Relaxed point defects in NbRuGe (Pnma)

Each is one defect in a periodic cell, named by the atoms that it adds and removes. Nearby atoms may have rearranged, and its site needn't be the most stable one. Unless it was free, the lattice is the bulk crystal's, which may come from another functional.

One Ru vacancy (Ge16Nb16Ru15), relaxed in r2SCAN:
47
Lattice="-6.3561 0 7.3789 -6.3561 0 -7.3789 6.3561 -7.9173 0" pbc="T T T"
Ge -1.303 -6.928 -6.475
Nb -3.292 -5.06 -5.97
Nb -6.525 -1.093 -5.094
Ge -4.656 -3.004 -4.594
Ru -2.235 -2.994 -4.179
Ru -2.238 -6.928 -4.14
Ru -4.156 -0.967 -3.266
Ru -4.097 -4.942 -3.164
Ge -1.633 -4.942 -2.791
Ge -7.989 -0.996 -2.791
Ge -1.722 -1 -2.828
Nb 0.183 -6.928 -2.294
Nb -6.18 -3.098 -2.288
Nb 0.176 -2.84 -2.288
Nb -3.111 -3.028 -1.475
Nb -3.034 -6.928 -1.412
Nb 3.352 -6.928 -1.353
Ge 1.511 -4.917 -0.885
Ge -4.845 -1.021 -0.885
Ge -4.902 -5.171 -0.736
Ge -11.259 -0.767 -0.736
Ru -7.346 -4.952 -0.457
Ru -0.904 -4.94 -0.455
Ru -7.26 -0.998 -0.455
Ru -0.99 -0.986 -0.457
Ru 0.977 -6.928 0.447
Ru -5.418 -3.044 0.425
Ru 0.938 -2.894 0.425
Ge -7.906 -2.958 0.825
Ge -1.55 -2.98 0.825
Ge -1.478 -6.928 0.851
Nb -3.292 -0.878 1.409
Nb -3.272 -4.971 1.457
Nb -9.628 -0.967 1.457
Nb -0.139 -4.936 2.293
Nb -6.525 -4.845 2.285
Nb -6.495 -1.002 2.293
Ge -4.804 -6.928 2.668
Ge -4.656 -2.934 2.785
Ge 1.641 -6.928 2.854
Ru -2.314 -6.928 3.197
Ru -2.235 -2.944 3.2
Ru -4.156 -4.971 4.113
Ru -4.097 -0.996 4.215
Ge -1.722 -4.938 4.55
Nb 0.056 -6.928 5.053
Nb -3.111 -2.91 5.904
